Relaxed point defects in Cr3Si4 (I4/mmm)

Each is one defect in a periodic cell, named by the atoms that it adds and removes. Nearby atoms may have rearranged, and its site needn't be the most stable one. Unless it was free, the lattice is the bulk crystal's, which may come from another functional.

Co in place of one Cr atom (CoCr29Si40, net moment 2.9 μB), relaxed in r2SCAN:
70
Lattice="-3.0233 -9.0699 0 -9.0699 3.0233 0 -4.5349 -1.5116 -8.8739" pbc="T T T"
Si -9.061 -9.078 -7.65
Si -15.124 -6.055 -7.65
Si -12.093 -6.048 -7.657
Si -9.069 -6.046 -7.658
Si -6.046 -6.047 -7.657
Si -12.095 -3.023 -7.658
Si -6.038 -3.015 -7.651
Si -12.102 0.009 -7.65
Si -9.069 0 -7.657
Si -9.07 -3.022 -7.645
Si -13.604 -7.559 -6.306
Si -10.579 -7.559 -6.313
Si -7.558 -7.558 -6.306
Si -13.605 -4.537 -6.313
Si -10.582 -4.536 -6.308
Si -7.556 -4.534 -6.311
Si -4.535 -4.535 -6.306
Si -10.585 -1.509 -6.312
Si -7.557 -1.51 -6.304
Si -4.535 -1.512 -6.254
Cr -6.029 -9.053 -5.162
Cr -12.086 -6.047 -5.159
Cr -9.07 -6.039 -5.16
Cr -6.046 -6.047 -5.162
Cr -12.093 -3.03 -5.16
Cr -9.077 -3.023 -5.16
Cr -6.063 -3.04 -5.162
Cr -12.077 -0.016 -5.162
Cr -9.07 0 -5.162
Cr -6.063 0.018 -5.162
Cr -10.583 -7.554 -3.72
Cr -7.558 -7.558 -3.723
Cr -4.531 -7.558 -3.72
Cr -10.582 -4.536 -3.718
Cr -7.562 -4.536 -3.72
Cr -4.536 -4.536 -3.723
Cr -10.581 -1.516 -3.72
Cr -7.56 -1.51 -3.722
Cr -10.581 1.511 -3.723
Co -4.535 -1.51 -3.567
Si -12.092 -6.051 -2.568
Si -9.067 -6.045 -2.57
Si -6.046 -6.047 -2.571
Si -12.097 -3.027 -2.569
Si -9.072 -3.02 -2.57
Si -6.046 -3.02 -2.578
Si -3.026 -3.022 -2.578
Si -9.07 0.001 -2.57
Si -6.045 0 -2.577
Si -3.023 -0.002 -2.577
Si -7.557 -7.563 -1.228
Si -4.535 -7.557 -1.222
Si -10.581 -4.535 -1.221
Si -7.559 -4.536 -1.225
Si -4.535 -4.531 -1.228
Si -10.582 -1.513 -1.224
Si -7.555 -1.511 -1.228
Si -4.535 -1.51 -1.186
Si -1.517 -1.513 -1.226
Si -7.557 1.512 -1.222
Cr -12.093 -6.047 -0.008
Cr -9.068 -6.047 -0.003
Cr -6.046 -6.047 -0.004
Cr -3.024 -6.046 -0.003
Cr -9.07 -3.024 -0.004
Cr -6.046 -3.022 -0.005
Cr -3.025 -3.022 -0.004
Cr -9.07 0 -0.004
Cr -6.046 -0.001 -0.004
Cr -3.024 -0.001 -0.004

Co in place of one Si atom (CoCr30Si39, net moment 2.6 μB), relaxed in r2SCAN:
70
Lattice="-3.0233 -9.0699 0 -9.0699 3.0233 0 -4.5349 -1.5116 -8.8739" pbc="T T T"
Cr -10.583 -4.536 -8.873
Si -12.101 -6.051 -7.654
Si -9.064 -6.054 -7.654
Si -6.046 -6.047 -7.654
Si -12.098 -3.016 -7.654
Si -9.062 -3.019 -7.654
Si -9.07 -0.001 -7.654
Si -8.996 -9.142 -7.637
Si -15.19 -6.12 -7.636
Si -5.975 -2.95 -7.637
Si -12.166 0.073 -7.636
Si -13.628 -7.559 -6.306
Si -10.573 -7.569 -6.332
Si -7.557 -7.581 -6.305
Si -13.615 -4.544 -6.331
Si -10.582 -4.536 -6.32
Si -7.547 -4.526 -6.33
Si -4.536 -4.511 -6.305
Si -10.591 -1.501 -6.331
Si -7.534 -1.51 -6.305
Co -4.536 -1.513 -6.293
Cr -12.09 -6.049 -5.156
Cr -9.066 -6.043 -5.159
Cr -6.046 -6.046 -5.157
Cr -12.095 -3.025 -5.159
Cr -9.073 -3.021 -5.158
Cr -9.07 -0.002 -5.157
Cr -6.024 -9.046 -5.116
Cr -6.071 -3.046 -5.115
Cr -12.07 -0.024 -5.115
Cr -6.069 0.024 -5.116
Cr -10.577 -7.561 -3.734
Cr -4.537 -7.554 -3.734
Cr -7.557 -7.55 -3.719
Cr -10.577 -4.53 -3.735
Cr -7.56 -4.535 -3.725
Cr -4.536 -4.542 -3.719
Cr -10.581 -1.514 -3.726
Cr -7.566 -1.512 -3.718
Cr -4.536 -1.512 -3.707
Cr -10.578 1.506 -3.727
Si -12.091 -6.045 -2.567
Si -9.072 -6.044 -2.568
Si -6.047 -6.046 -2.564
Si -12.092 -3.027 -2.568
Si -9.072 -3.024 -2.566
Si -6.045 -3.021 -2.556
Si -3.027 -3.023 -2.558
Si -9.07 0.001 -2.566
Si -6.044 -0.002 -2.558
Si -3.024 -0.002 -2.56
Si -7.558 -7.554 -1.217
Si -4.538 -7.555 -1.222
Si -10.578 -4.532 -1.222
Si -7.558 -4.538 -1.217
Si -4.531 -4.538 -1.217
Si -10.582 -1.513 -1.218
Si -7.566 -1.513 -1.217
Si -4.536 -1.508 -1.214
Si -1.512 -1.515 -1.222
Si -7.555 1.509 -1.222
Cr -12.092 -6.046 -0.109
Cr -9.066 -6.047 -0.003
Cr -6.043 -6.048 0
Cr -3.021 -6.042 -0.004
Cr -9.072 -3.028 -0.001
Cr -3.02 -3.021 0
Cr -9.071 -0.005 -0.003
Cr -6.051 0.003 0
Cr -3.027 0.002 -0.002
